Bi2LuO4F (C2/m)

Bi2LuO4F was modelled from Bi2InO4F (C2/m; itself a constructed crystal) by replacing In by Tl, then replacing Tl by Lu.

How was it computed?
Our DFT code relaxed the cell in r2SCAN, with our DFT code's soft PAW datasets, plane waves to 500 eV, Gaussian smearing of 0.02 eV. That geometry also served for the hybrid HSE06 (our DFT code). A copy was also relaxed with PBEsol (our DFT code).

Computing times, on virtual CPUs of a shared AMD EPYC server
Method | k-points | One run
r2SCAN (our DFT code) | 8×8×4 | 72 s on 1 CPU
PBEsol (our DFT code) | 8×8×4 | 52 s on 1 CPU
r2SCAN+D3(BJ)-ATM (our DFT code) | 8×8×4 | 46 s on 1 CPU
HSE06 (our DFT code) | 4×4×2 | 49 s on 1 CPU
PBE0 (our DFT code) | 4×4×2 | 51 s on 1 CPU
HSE06+BSE (VASP) | 8×8×4 | not given
One run is the wall time to compute the 8-atom cell from scratch, at fixed geometry with those k-points, plus any analysis of its bands, orbitals and charges, which differs between methods. The time of a method with +BSE in its name includes its semilocal bands and screening, but not the run whose gap it borrows.

Spin-orbit coupling is left out of the properties listed below, though the crystal holds Bi.

Where are the atoms?
data_Bi2LuO4F
_symmetry_space_group_name_H-M 'C2/m'
_symmetry_Int_Tables_number 12
_cell_length_a 10.799
_cell_length_b 3.458
_cell_length_c 6.792
_cell_angle_alpha 90
_cell_angle_beta 114.73
_cell_angle_gamma 90
loop_
_atom_site_label
_atom_site_fract_x
_atom_site_fract_y
_atom_site_fract_z
O1 0.1777 0 0.3267
O2 0.3763 0 0.0325
F1 0 0.5 0.5
Lu1 0 0 0
Bi1 0.1972 0 0.701

Lu has 6 O at 2.25 Å; Bi has 2 F at 2.64 and 6 O at 2.25 to 2.85 Å.

What is known of its stability?
At 0 K, r2SCAN finds no imaginary vibration at the zone centre, though PBEsol finds it unstable against strain.

What does the calculation predict?
Property | r2SCAN | HSE06 | PBEsol
Band gap (eV) | 2.71 | 3.41 | 2.19
Formation energy (eV/atom) | −2.270 | n/a | −2.156
Volume per atom (Å³) | 14.40 | n/a | 14.15
Mean static permittivity | 49.7 | n/a | 48.4
Harmonic-mean electron mass (m_e) | 0.420 | n/a | 0.390
Harmonic-mean hole mass (m_e) | 1.05 | n/a | 1.02

In r2SCAN the gap is indirect; the valence edge is mainly O p. Excitons were added by the Bethe-Salpeter equation (HSE06+BSE, in VASP), on r2SCAN bands moved rigidly to the gap of HSE06. The equation's k-mesh and limited bands can put its refractive index 5% off, or 10% near the absorption edge. HSE06's gap is often 1 to 3 eV too narrow in a wide-gap crystal, and about 1 eV in a thin film, which puts the excitons too low by as much, and an index up to 15% too high. In HSE06+BSE, the mean refractive index at 589 nm is 2.44.